Relaxed structures from a DFT study of these cases:
- MoCl5 adsorbed on a full inhibitor layer of butanethiol (bound by BuSH → C4H9S* + H*; 5.1 per nm²) on bare C54-TiSi2(001)
- the reaction [C4H9S]* + MoCl5 → Cl* + [C4H9S]MoCl4 at a full inhibitor layer of butanethiol (bound by BuSH → C4H9S* + H*; 5.1 per nm²) on bare C54-TiSi2(001)
- MoCl5 adsorbed on a full inhibitor layer of butanethiol (bound by BuSH → C4H9S* + H*; 5.1 per nm²), less one molecule per cell, on bare C54-TiSi2(001)
- the reaction MoCl5 → MoCl4* + Cl* at a full inhibitor layer of butanethiol (bound by BuSH → C4H9S* + H*; 5.1 per nm²), less one molecule per cell, on bare C54-TiSi2(001)
- the reaction [C4H9S]* + MoCl5 → Cl* + [C4H9S]MoCl4 at a full inhibitor layer of butanethiol (bound by BuSH → C4H9S* + H*; 5.1 per nm²), less one molecule per cell, on bare C54-TiSi2(001)

They can include metastable forms and reference structures, such as a clean host or a free molecule. Learned potentials proposed many of the starting structures, and made any amorphous part.

A slab (C32Cl5H80MoS8Si64Ti32, net moment 1.8 μB), relaxed in r2SCAN+rVV10 with the first 48 atoms held:
222
Lattice="12.5473 0 0 -1.763 12.492 0 0 0 30" pbc="T T F"
Si 4.962 0.254 6
Ti 2.242 0.781 6
Si 12.07 1.307 6
Si 9.447 1.816 6
Ti 6.727 2.342 6
Si 4.008 2.869 6
Si 1.384 3.377 6
Ti 11.212 3.904 6
Si 8.493 4.43 6
Si 5.869 4.939 6
Ti 3.15 5.465 6
Si 0.43 5.992 6
Si 10.354 6.5 6
Ti 7.634 7.027 6
Si 4.915 7.553 6
Si 2.292 8.062 6
Ti -0.428 8.588 6
Si 9.4 9.115 6
Si 6.776 9.623 6
Ti 4.057 10.15 6
Si 1.338 10.676 6
Si -1.286 11.184 6
Ti 8.542 11.711 6
Si 5.822 12.238 6
Ti 0 0 8.127
Si 9.828 0.527 8.127
Si 7.204 1.035 8.127
Ti 4.485 1.562 8.127
Si 1.765 2.088 8.127
Si 11.689 2.596 8.127
Ti 8.97 3.123 8.127
Si 6.25 3.65 8.127
Si 3.627 4.158 8.127
Ti 0.907 4.684 8.127
Si 10.735 5.211 8.127
Si 8.112 5.719 8.127
Ti 5.392 6.246 8.127
Si 2.673 6.773 8.127
Si 0.049 7.281 8.127
Ti 9.877 7.808 8.127
Si 7.158 8.334 8.127
Si 4.534 8.842 8.127
Ti 1.815 9.369 8.127
Si -0.905 9.896 8.127
Si 9.019 10.404 8.127
Ti 6.299 10.931 8.127
Si 3.58 11.457 8.127
Si 0.956 11.965 8.127
Si -0.003 3.644 10.243
Si 6.326 7.261 10.218
Ti 3.592 7.787 10.232
Si 0.887 8.312 10.235
Si 5.28 9.861 10.235
Si 3.588 0.496 10.251
Si 0.948 1.038 10.255
Ti 10.781 1.557 10.303
Si 8.05 2.107 10.273
Si 5.463 2.56 10.289
Ti 2.696 3.151 10.299
Si 9.901 4.197 10.266
Ti 7.197 4.671 10.27
Si 4.479 5.185 10.29
Si 1.837 5.716 10.26
Ti -0.857 6.235 10.29
Si 8.913 6.812 10.314
Si 10.76 8.856 10.265
Ti 8.048 9.387 10.346
Si 2.777 10.422 10.32
Ti 0.018 10.939 10.338
Si 9.856 11.391 10.295
Si 7.3 12.017 10.255
Ti 4.561 12.464 10.404
Si 6.627 10.807 12.133
Si 3.141 1.686 12.244
Si 11.495 0.174 12.319
Si 10.234 2.994 12.321
Si -0.41 4.774 12.319
Si 6.583 5.958 12.281
Si 3.868 6.466 12.348
Si 2.765 8.986 12.271
Si 0.367 9.407 12.328
Ti 0.454 2.327 12.445
Ti 1.231 6.952 12.434
Si 11.071 7.577 12.366
Ti 5.695 8.457 12.393
Ti 8.539 0.929 12.487
Si 7.713 3.402 12.488
Ti 4.933 3.776 12.452
Si 2.218 4.51 12.504
Ti 9.402 5.553 12.496
Ti 10.333 10.047 12.496
Ti 2.289 11.689 12.489
Si -0.339 12.365 12.524
Si 8.343 8.112 12.592
Si 5.799 1.164 12.694
H 5.885 5.078 13.466
H 4.675 7.223 13.532
H 7.087 0.951 13.627
H 5.533 2.439 13.627
H 10.588 6.572 13.578
H 8.753 6.954 13.616
H 4.992 0.227 13.749
H 7.156 8.487 13.674
Si 8.249 11.505 13.702
S 4.058 9.988 13.756
S 3.266 3.672 14.356
S 0.652 11.482 14.412
S 8.51 4.352 14.471
S 0.565 6.502 14.641
S -0.101 1.924 14.68
S 9.32 9.985 14.896
S 9.335 0.647 14.963
H 7.052 6.241 14.992
H 3.218 8.15 15.065
H 5.547 11.851 15.242
H -1.027 8.189 15.26
C 3.474 9.183 15.314
H 3.195 1.076 15.356
H 11.2 3.824 15.473
H 4.483 5.335 15.634
C 7.462 5.401 15.559
H 2.727 5.642 15.641
H 2.564 9.712 15.597
H 10.485 11.994 15.611
C 3.498 4.875 15.738
C -0.091 7.833 15.707
H 0.612 8.67 15.705
C 2.687 0.203 15.773
C -0.45 3.307 15.827
H 0.38 4.014 15.766
H 6.669 1.686 15.865
H 6.634 4.768 15.892
C 6.17 12.426 15.928
H 5.523 9.008 15.95
H 1.695 0.515 16.103
C 10.28 11.031 16.084
H -1.321 10.491 16.182
H 9.137 6.471 16.378
C 4.549 9.262 16.385
C 7.147 1.039 16.614
H 2.7 11.759 16.563
C 8.273 5.9 16.741
H 6.607 11.754 16.67
H 4.631 10.284 16.766
C 1.701 12.053 16.907
H 8.711 2.459 17.043
H 2.419 3.497 16.97
C 3.35 4.075 17.025
H 4.159 3.339 17.083
H 11.467 6.5 17.061
C -0.317 7.282 17.104
H 7.093 7.66 17.097
H 6.339 0.542 17.166
H 11.12 2.018 17.241
C 11.912 2.775 17.238
H 4.289 7.287 17.172
H 1.194 11.134 17.228
H 8.665 5.046 17.303
H 8.736 11.868 17.329
H 0.6 6.788 17.446
C 9.596 11.199 17.424
C 4.244 8.317 17.542
H 2.074 8.393 17.489
C 7.963 1.876 17.594
H 0.282 2.264 17.555
C 7.418 6.773 17.653
H 4.162 1.391 17.784
H 6.521 3.493 17.779
H 10.848 8.754 17.833
H 9.197 10.248 17.791
H 10.735 4.46 17.866
H 6.506 6.224 17.917
H 0.22 0.211 18.033
C 3.595 0.509 18.098
C -0.721 8.348 18.112
H -0.014 9.184 18.057
C 11.581 3.873 18.243
H 2.572 5.696 18.202
C 2.893 8.582 18.185
H 8.507 1.2 18.265
H -0.122 4.568 18.311
C 3.333 4.914 18.297
H 5.032 8.43 18.289
H 2.599 0.872 18.379
C 7.084 2.805 18.418
H 4.291 5.43 18.419
C 10.58 11.779 18.44
H 2.827 9.619 18.52
H -1.128 11.086 18.564
H 9.037 7.777 18.681
C 8.14 7.201 18.919
H 6.367 2.232 19.011
H 3.504 11.983 19.046
H 7.675 3.405 19.114
H 2.741 7.949 19.06
Cl 6.432 10.666 19.069
C 2.505 12.35 19.296
H 2.082 3.554 19.433
C 3.048 4.059 19.525
H 8.446 6.334 19.511
C -0.764 7.813 19.537
H 7.508 7.835 19.541
H 10.363 2.676 19.581
C 11.245 3.321 19.621
H 11.13 6.94 19.608
H 10.858 0.256 19.686
H 3.813 3.289 19.653
H 1.925 11.499 19.658
C 9.927 12.049 19.786
H 0.234 7.512 19.866
H 12.067 2.722 20.019
H 4.373 0.558 20.128
H -1.135 8.563 20.236
H 9.521 11.129 20.209
H 11.041 4.12 20.335
H 3.027 4.661 20.434
H 10.64 12.467 20.499
Cl 8.085 0.675 21.14
Cl 4.119 9.856 21.247
Mo 6.094 10.932 21.475
Cl 7.898 9.635 21.86
Cl 5.723 11.268 23.734

A slab (C32Cl5H80MoS8Si64Ti32, net moment 1.8 μB), relaxed in r2SCAN+rVV10 with the first 48 atoms held:
222
Lattice="12.5473 0 0 -1.763 12.492 0 0 0 30" pbc="T T F"
Si 4.962 0.254 6
Ti 2.242 0.781 6
Si 12.07 1.307 6
Si 9.447 1.816 6
Ti 6.727 2.342 6
Si 4.008 2.869 6
Si 1.384 3.377 6
Ti 11.212 3.904 6
Si 8.493 4.43 6
Si 5.869 4.939 6
Ti 3.15 5.465 6
Si 0.43 5.992 6
Si 10.354 6.5 6
Ti 7.634 7.027 6
Si 4.915 7.553 6
Si 2.292 8.062 6
Ti -0.428 8.588 6
Si 9.4 9.115 6
Si 6.776 9.623 6
Ti 4.057 10.15 6
Si 1.338 10.676 6
Si -1.286 11.184 6
Ti 8.542 11.711 6
Si 5.822 12.238 6
Ti 0 0 8.127
Si 9.828 0.527 8.127
Si 7.204 1.035 8.127
Ti 4.485 1.562 8.127
Si 1.765 2.088 8.127
Si 11.689 2.596 8.127
Ti 8.97 3.123 8.127
Si 6.25 3.65 8.127
Si 3.627 4.158 8.127
Ti 0.907 4.684 8.127
Si 10.735 5.211 8.127
Si 8.112 5.719 8.127
Ti 5.392 6.246 8.127
Si 2.673 6.773 8.127
Si 0.049 7.281 8.127
Ti 9.877 7.808 8.127
Si 7.158 8.334 8.127
Si 4.534 8.842 8.127
Ti 1.815 9.369 8.127
Si -0.905 9.896 8.127
Si 9.019 10.404 8.127
Ti 6.299 10.931 8.127
Si 3.58 11.457 8.127
Si 0.956 11.965 8.127
Si 6.322 7.262 10.219
Ti 3.592 7.788 10.226
Si 0.883 8.311 10.237
Si 5.279 9.855 10.229
Si 3.587 0.503 10.25
Si 0.947 1.035 10.262
Ti 10.782 1.558 10.308
Si 8.046 2.113 10.268
Si 5.457 2.564 10.29
Ti 2.694 3.151 10.3
Si -0.002 3.643 10.255
Si 9.902 4.202 10.26
Ti 7.198 4.677 10.275
Si 4.478 5.184 10.293
Si 1.841 5.715 10.267
Ti -0.853 6.23 10.293
Si 8.912 6.823 10.308
Si 10.755 8.866 10.265
Ti 8.042 9.393 10.348
Si 2.78 10.413 10.311
Ti 0.022 10.94 10.336
Si 9.858 11.389 10.299
Si 7.309 12.016 10.25
Ti 4.566 12.459 10.394
Si 6.583 10.823 12.118
Si 11.495 0.167 12.327
Si 3.136 1.689 12.252
Si 10.226 3.007 12.313
Si 6.568 5.959 12.288
Si 3.846 6.474 12.341
Si 11.054 7.581 12.342
Si 2.756 8.969 12.272
Si 0.363 9.408 12.335
Si -0.4 4.778 12.361
Ti 1.213 6.947 12.44
Ti 5.688 8.455 12.391
Ti 8.536 0.932 12.47
Ti 0.453 2.324 12.459
Si 7.7 3.404 12.481
Ti 4.916 3.766 12.459
Si 2.213 4.498 12.524
Ti 9.384 5.553 12.479
Ti 10.343 10.062 12.52
Ti 2.275 11.673 12.457
Si -0.332 12.357 12.525
Si 8.343 8.141 12.602
Si 5.798 1.17 12.667
H 5.894 5.068 13.469
H 10.561 6.545 13.528
H 4.66 7.237 13.513
H 7.083 0.957 13.6
H 5.521 2.426 13.624
H 8.746 6.96 13.597
H 5.009 0.209 13.687
H 7.146 8.488 13.672
S 4.047 9.992 13.748
Si 8.213 11.498 13.683
S 3.297 3.771 14.418
S 0.701 11.458 14.431
S 8.507 4.378 14.459
S 0.464 6.335 14.615
S 0.013 1.785 14.699
S 9.313 0.67 14.92
S 9.257 10.014 14.924
H 7.138 6.326 15.022
H 2.839 8.406 15.129
H 4.601 5.654 15.174
H 11.091 7.637 15.208
H 2.946 1.171 15.301
H 5.477 11.963 15.256
C 3.465 9.276 15.352
C 3.694 5.176 15.547
H 2.863 5.883 15.485
H 0.029 8.542 15.515
H 4.231 0.001 15.636
H 11.034 3.426 15.584
C 7.525 5.467 15.576
C -0.45 7.565 15.631
C 3.15 0.16 15.665
H 5.211 8.105 15.787
H 2.836 10.053 15.788
C 7.901 0.026 15.924
H 6.756 1.861 15.864
C 11.996 3.029 15.924
H 0.168 3.85 15.925
H 6.682 4.869 15.933
H 10.525 11.852 15.917
C 4.647 8.929 16.241
H 9.261 6.479 16.336
H 5.334 9.779 16.308
C 9.843 11.1 16.315
C 7.189 1.18 16.61
C 8.412 5.907 16.728
H 8.942 11.59 16.69
H 6.563 11.84 16.669
H 8.872 2.454 17.029
H 4.663 3.899 16.995
C 3.88 4.667 16.967
H 1.609 0.356 17.133
H 2.325 3.185 17.134
H -0.729 6.049 17.131
C -0.495 7.119 17.084
H -1.124 9.857 17.074
C 0.848 12.417 17.06
H 6.352 0.742 17.166
H 11.181 1.522 17.223
H 8.83 5.022 17.217
C 11.874 2.368 17.289
H 1.628 6.952 17.29
H 7.375 7.71 17.313
H 0.74 11.343 17.251
H 1.785 4.821 17.428
C 10.452 10.241 17.403
H 0.298 1.949 17.577
C 8.076 1.946 17.586
C 2.611 4.127 17.618
H 4.258 5.508 17.562
H 11.225 7.632 17.583
H 3.554 7.672 17.616
H 9.8 9.381 17.592
C 4.2 8.555 17.655
H 6.839 3.721 17.777
C 7.651 6.745 17.754
C 0.795 7.421 17.825
H 0.975 8.502 17.772
H 3.729 1.578 17.87
H 2.554 9.975 17.902
H 6.712 6.238 18.009
H 4.507 0.02 18.055
C 3.539 0.527 18.113
H 10.467 3.793 18.084
H 5.09 8.278 18.224
H 8.561 1.223 18.251
C 7.297 2.958 18.411
C 11.41 3.322 18.383
C 3.498 9.696 18.376
H 4.144 10.576 18.396
H -0.411 4.135 18.485
H -1.354 11.926 18.535
Cl 7.063 10.468 18.727
C 10.603 11.023 18.706
H 9.411 7.461 18.797
H 6.497 2.471 18.974
C 8.462 6.969 19.022
H 9.612 11.348 19.032
H 7.941 3.467 19.131
C 2.787 3.929 19.116
H 3.623 3.26 19.335
C 0.781 6.974 19.278
H 0.661 5.892 19.358
H 3.276 9.431 19.411
C 2.995 0.397 19.528
H 8.691 6.018 19.511
H -0.311 9.822 19.485
H 2.033 0.905 19.633
H 10.493 1.81 19.644
H 1.893 3.502 19.576
H 2.993 4.881 19.61
C 11.234 2.61 19.718
H 7.922 7.599 19.727
H 1.708 7.243 19.789
H -0.045 7.437 19.821
C -1.299 10.178 19.793
H 1.084 11.839 19.79
H 12.171 2.151 20.044
H 10.63 9.307 20.022
Cl 4.919 12.481 20.228
H 3.684 0.823 20.258
H 10.91 3.296 20.502
H -1.177 10.745 20.716
Mo 6.303 10.869 21.039
Cl 5.675 8.691 21.108
Cl 8.41 11.459 21.578
Cl 5.533 11.232 23.191

A slab (C32Cl5H80MoS8Si64Ti32, net moment 2.4 μB), relaxed in r2SCAN+rVV10 with the first 48 atoms held:
222
Lattice="12.5473 0 0 -1.763 12.492 0 0 0 30" pbc="T T F"
Si 4.962 0.254 6
Ti 2.242 0.781 6
Si 12.07 1.307 6
Si 9.447 1.816 6
Ti 6.727 2.342 6
Si 4.008 2.869 6
Si 1.384 3.377 6
Ti 11.212 3.904 6
Si 8.493 4.43 6
Si 5.869 4.939 6
Ti 3.15 5.465 6
Si 0.43 5.992 6
Si 10.354 6.5 6
Ti 7.634 7.027 6
Si 4.915 7.553 6
Si 2.292 8.062 6
Ti -0.428 8.588 6
Si 9.4 9.115 6
Si 6.776 9.623 6
Ti 4.057 10.15 6
Si 1.338 10.676 6
Si -1.286 11.184 6
Ti 8.542 11.711 6
Si 5.822 12.238 6
Ti 0 0 8.127
Si 9.828 0.527 8.127
Si 7.204 1.035 8.127
Ti 4.485 1.562 8.127
Si 1.765 2.088 8.127
Si 11.689 2.596 8.127
Ti 8.97 3.123 8.127
Si 6.25 3.65 8.127
Si 3.627 4.158 8.127
Ti 0.907 4.684 8.127
Si 10.735 5.211 8.127
Si 8.112 5.719 8.127
Ti 5.392 6.246 8.127
Si 2.673 6.773 8.127
Si 0.049 7.281 8.127
Ti 9.877 7.808 8.127
Si 7.158 8.334 8.127
Si 4.534 8.842 8.127
Ti 1.815 9.369 8.127
Si -0.905 9.896 8.127
Si 9.019 10.404 8.127
Ti 6.299 10.931 8.127
Si 3.58 11.457 8.127
Si 0.956 11.965 8.127
Si -0.01 3.622 10.231
Si 9.825 4.219 10.235
Si 5.275 9.847 10.231
Si 3.599 0.488 10.251
Si 0.975 1.01 10.255
Ti 10.807 1.55 10.301
Si 8.099 2.023 10.256
Si 5.457 2.524 10.284
Ti 2.704 3.147 10.309
Ti 7.19 4.692 10.259
Si 4.481 5.152 10.276
Si 1.851 5.708 10.267
Si 8.823 6.806 10.264
Si 6.313 7.257 10.253
Ti 3.618 7.774 10.258
Si 0.885 8.356 10.276
Si 10.718 8.891 10.257
Ti 8.026 9.386 10.334
Si 2.785 10.434 10.302
Ti 0.024 10.944 10.316
Si 9.857 11.41 10.334
Si 7.329 12.02 10.27
Ti 11.664 6.235 10.38
Ti 4.576 12.447 10.383
H 10.784 6.327 12.038
H 7.454 8.775 12.036
Si 6.338 10.939 12.096
Si 3.179 1.667 12.245
Si 7.428 3.215 12.181
Si 10.649 3.157 12.183
Si 3.922 6.428 12.343
Si -1.065 7.88 12.311
Si 8.941 8.089 12.321
Si 2.85 9.005 12.278
Si 11.455 0.204 12.377
Ti 0.547 2.289 12.438
Si -0.046 4.764 12.367
Si 6.554 5.851 12.439
Si 0.571 9.642 12.393
Ti 4.941 3.73 12.487
Ti 9.236 5.415 12.54
Ti 1.313 6.983 12.461
Ti 5.654 8.416 12.487
Ti 2.351 11.684 12.485
Si -0.338 12.332 12.544
Ti 8.592 0.938 12.637
Si 2.358 4.519 12.564
Ti 10.406 10.129 12.612
Si 5.856 1.184 12.729
H 7.725 5.871 13.502
Si 8.239 11.231 13.542
H 5.899 4.887 13.599
H 4.579 7.214 13.572
H 5.05 0.196 13.738
H 5.441 2.396 13.715
H 7.099 0.966 13.753
S 8.835 3.264 13.949
S 4.04 9.939 13.864
S 0.824 11.597 14.429
S 3.303 3.741 14.451
Cl 6.9 8.632 14.575
S -0.055 1.844 14.662
S 0.703 6.612 14.675
Cl 9.895 6.229 14.8
S 9.384 0.174 15.056
H 2.913 8.213 15.128
S 9.958 9.807 15.148
H 3.52 1.204 15.206
H 6.847 2.772 15.175
H 5.462 11.64 15.185
C 7.681 3.428 15.43
H 0.879 3.918 15.412
H 7.364 4.469 15.403
H 4.422 5.711 15.362
C 3.35 9.168 15.426
H 11.677 3.939 15.548
H 0.718 8.891 15.481
C 2.939 0.414 15.68
C 0.018 3.329 15.727
C 3.637 5.041 15.718
H -0.832 8.084 15.732
H 2.546 9.854 15.695
H 2.707 5.601 15.838
C 0.249 7.963 15.81
H -1.609 11.877 15.758
C 6.26 11.767 15.916
H 1.97 0.824 15.968
Mo 8.597 7.919 16.242
H 6.696 10.799 16.154
C 10.853 10.93 16.294
H 4.946 8.113 16.44
H -0.696 10.498 16.389
H 5.09 9.839 16.516
H 2.862 11.885 16.55
C 4.367 9.031 16.554
H 8.678 2.036 16.705
C 8.287 3.049 16.76
H 10.271 3.861 16.827
Cl 6.94 6.293 16.836
H 5.045 3.917 16.889
C 1.89 12.282 16.864
H 6.964 0.848 16.965
C 4.042 4.345 17.008
C 0.168 2.917 17.179
H 3.361 3.508 17.201
H 9.02 5.001 17.244
H 1.67 7.223 17.242
C 0.628 7.557 17.221
H 1.302 11.431 17.223
C 5.722 12.404 17.19
H 1.041 2.26 17.263
H 7.425 3.007 17.444
C 9.328 3.969 17.366
H 11.851 2.323 17.5
H 0.023 6.693 17.492
H 4.944 11.715 17.543
H 9.272 11.67 17.532
H 1.19 4.719 17.695
C 10.221 11.143 17.651
H 4.632 1.494 17.757
Cl 7.559 9.313 17.807
C 3.673 9.057 17.917
H 0.722 0.343 18.036
C 3.852 0.771 18.019
H 9.302 0.76 17.999
H 4.558 6.207 17.957
Cl 10.043 7.249 17.965
H 3.003 8.203 17.989
H 1.046 9.51 18.03
H 3.04 9.947 17.971
C 0.375 4.111 18.098
H -0.514 4.747 18.077
H 9.988 10.188 18.125
H 2.934 1.351 18.163
C 4.03 5.286 18.21
H -0.628 8.999 18.177
C 8.487 0.106 18.323
C 0.404 8.654 18.251
H 2.995 5.563 18.442
H 7.189 11.638 18.551
C -1.398 11.943 18.56
H -0.512 11.34 18.786
C 9.528 3.698 18.85
H 9.913 2.692 19.043
H 5.278 8.183 19.098
C 4.603 9.039 19.121
H 5.741 4.448 19.227
H 5.228 9.933 19.165
H 3.327 11.927 19.203
C 4.203 0.06 19.319
H 10.221 4.417 19.287
H 7.281 1.586 19.372
H 8.58 3.797 19.386
C 4.684 4.645 19.426
C 0.696 3.7 19.527
C 7.837 0.668 19.579
H 1.603 3.088 19.562
H 1.62 11.905 19.638
H 11.371 0.513 19.65
H 4.202 3.697 19.68
C 0.659 8.157 19.667
H 1.67 7.751 19.774
H -0.049 7.363 19.919
C 10.46 12.352 19.855
H -0.116 3.111 19.959
H 4.012 8.993 20.04
H 5.376 12.44 20.01
H 4.404 0.772 20.121
H 0.858 4.57 20.166
H 8.583 0.899 20.341
H 4.627 5.295 20.3
H 0.54 8.955 20.402
H 10.082 11.475 20.386
H 0.355 0.395 20.521

A slab (C32Cl5H80MoS8Si64Ti32, net moment 1.8 μB), relaxed in r2SCAN+rVV10 with the first 48 atoms held:
222
Lattice="12.5473 0 0 -1.763 12.492 0 0 0 30" pbc="T T F"
Si 4.962 0.254 6
Ti 2.242 0.781 6
Si 12.07 1.307 6
Si 9.447 1.816 6
Ti 6.727 2.342 6
Si 4.008 2.869 6
Si 1.384 3.377 6
Ti 11.212 3.904 6
Si 8.493 4.43 6
Si 5.869 4.939 6
Ti 3.15 5.465 6
Si 0.43 5.992 6
Si 10.354 6.5 6
Ti 7.634 7.027 6
Si 4.915 7.553 6
Si 2.292 8.062 6
Ti -0.428 8.588 6
Si 9.4 9.115 6
Si 6.776 9.623 6
Ti 4.057 10.15 6
Si 1.338 10.676 6
Si -1.286 11.184 6
Ti 8.542 11.711 6
Si 5.822 12.238 6
Ti 0 0 8.127
Si 9.828 0.527 8.127
Si 7.204 1.035 8.127
Ti 4.485 1.562 8.127
Si 1.765 2.088 8.127
Si 11.689 2.596 8.127
Ti 8.97 3.123 8.127
Si 6.25 3.65 8.127
Si 3.627 4.158 8.127
Ti 0.907 4.684 8.127
Si 10.735 5.211 8.127
Si 8.112 5.719 8.127
Ti 5.392 6.246 8.127
Si 2.673 6.773 8.127
Si 0.049 7.281 8.127
Ti 9.877 7.808 8.127
Si 7.158 8.334 8.127
Si 4.534 8.842 8.127
Ti 1.815 9.369 8.127
Si -0.905 9.896 8.127
Si 9.019 10.404 8.127
Ti 6.299 10.931 8.127
Si 3.58 11.457 8.127
Si 0.956 11.965 8.127
Si 0.944 1.041 10.248
Si 0.003 3.638 10.238
Ti 3.58 7.786 10.241
Si 0.883 8.306 10.233
Si 7.313 12.02 10.236
Si 3.586 0.501 10.256
Ti 10.783 1.56 10.279
Si 8.051 2.097 10.284
Si 5.468 2.541 10.294
Ti 2.696 3.149 10.296
Si 9.917 4.181 10.255
Ti 7.203 4.68 10.31
Si 4.422 5.171 10.255
Si 1.82 5.703 10.265
Ti -0.857 6.236 10.296
Si 8.912 6.829 10.302
Si 6.321 7.287 10.278
Si 10.769 8.857 10.262
Ti 8.039 9.392 10.331
Si 5.268 9.831 10.259
Si 2.779 10.412 10.315
Ti 0.013 10.937 10.326
Si 9.844 11.421 10.291
Ti 4.577 12.443 10.393
Si 6.548 10.837 12.098
Si 11.386 0.199 12.327
Si 3.098 1.681 12.255
Si 10.266 2.972 12.303
Si -0.395 4.767 12.319
Si 6.303 5.794 12.299
Si 2.735 8.972 12.276
Si 0.372 9.406 12.328
Ti 0.436 2.314 12.434
Ti 9.486 5.528 12.449
Si 3.836 6.459 12.354
Ti 1.225 6.931 12.44
Si 11.144 7.581 12.422
Si 8.758 8.211 12.425
Ti 10.392 10.144 12.442
Ti 8.603 0.876 12.511
Si 7.765 3.4 12.486
Ti 4.876 3.73 12.461
Si 2.204 4.476 12.531
Ti 2.236 11.672 12.476
Si -0.404 12.346 12.484
Ti 5.692 8.418 12.567
Si 5.823 1.117 12.673
H 6.652 6.915 13.282
H 8.583 6.982 13.388
H 7.106 0.944 13.613
H 5.52 2.389 13.59
H 5.864 4.863 13.571
H 10.596 6.555 13.59
H 4.471 7.271 13.58
H 4.975 0.22 13.709
S 3.927 10.063 13.741
Si 8.284 11.283 13.706
S 3.295 3.77 14.443
S 8.6 4.335 14.418
S 0.582 11.502 14.401
S -0.214 1.804 14.624
S 0.532 6.344 14.613
Cl 6.655 8.769 14.755
S 9.376 0.503 14.916
H 5.56 11.793 15.121
H 2.265 1.26 15.234
H 11.587 4.05 15.181
H 4.653 5.627 15.182
H 2.232 9.232 15.236
H 7.404 6.296 15.296
H 2.916 5.951 15.382
H 0.011 8.595 15.428
C 3.308 9.379 15.353
C 3.705 5.209 15.522
H 3.805 8.414 15.474
C 2.72 0.345 15.617
H 3.804 0.475 15.604
H 6.967 1.799 15.749
C 11.632 3.098 15.712
C 7.675 5.31 15.676
C -0.088 7.58 15.822
C 6.161 12.353 15.836
H 10.614 2.769 15.935
H 6.766 4.747 15.907
H 11.392 7.38 15.959
H 3.234 11.327 16.233
C 7.134 0.994 16.477
C 3.654 10.343 16.468
H 4.737 10.448 16.517
H 9.516 5.922 16.594
H 6.553 11.662 16.584
H 6.143 0.6 16.731
H 0.891 3.611 16.74
C 8.595 5.404 16.885
C 2.21 0.001 17
C -0.098 3.208 16.984
C 3.801 4.783 16.976
H 1.71 7.721 16.979
H -0.646 12.416 16.988
H 4.535 3.977 17.087
C 0.678 7.391 17.124
Cl 9.737 9.943 17.055
H 8.889 4.393 17.188
H 2.841 4.374 17.309
H 0.82 11.509 17.305
H 0.052 2.209 17.406
H 0.739 6.32 17.353
H 8.76 1.961 17.504
H 5.114 6.418 17.48
H 11.611 5.093 17.624
C 7.774 1.544 17.742
H 2.279 2.029 17.716
H 6.7 3.425 17.753
H 3.418 6.742 17.759
H 7.717 7.154 17.756
H 2.076 9.728 17.796
C 3.156 9.896 17.835
C 4.186 5.97 17.856
C 2.66 1.049 18.016
H 3.754 1.134 17.991
C 11.769 4.086 18.026
C 7.954 6.131 18.057
H 3.62 8.937 18.087
H -0.019 9.192 18.094
H 10.767 3.69 18.223
Cl 6.694 9.514 18.217
H 7.005 5.649 18.308
C 0.053 8.12 18.306
H 7.956 0.711 18.428
C 6.909 2.59 18.425
H -0.985 7.793 18.42
S 10.841 0.116 18.7
H 5.95 2.164 18.734
H 3.026 11.883 18.691
C 3.48 10.916 18.919
H 4.558 11.056 19.016
H 1.014 4.564 19.147
H 9.813 6.615 19.068
Mo 8.606 10.443 19.121
H 7.394 2.995 19.316
C 0.017 4.148 19.32
C 4.343 5.593 19.321
C 8.853 6.14 19.286
H 1.102 0.598 19.441
C 2.188 0.709 19.422
H 5.098 4.814 19.452
H 1.86 8.197 19.517
H 10.308 2.22 19.607
H 9.055 5.122 19.634
C 0.819 7.879 19.6
H 0.154 3.148 19.738
H 3.404 5.212 19.73
H 0.85 12.254 19.762
H 4.644 6.454 19.92
H 0.822 6.819 19.86
H 3.102 10.592 19.889
C 10.299 1.221 20.054
H 2.468 1.481 20.142
H -0.479 4.766 20.072
H 8.395 6.692 20.108
H 9.273 0.964 20.314
H 0.368 8.425 20.429
Cl 10.214 9.467 20.392
H 12.229 1.393 21
Cl 7.31 10.923 21.04
C 11.193 1.179 21.281
H 11.179 0.171 21.704
H 10.689 3.189 21.87
C 10.728 2.191 22.323
H 9.703 1.948 22.624
H 0.115 2.476 23.263
C 11.638 2.217 23.545
H 11.664 1.24 24.032
H 11.298 2.95 24.278
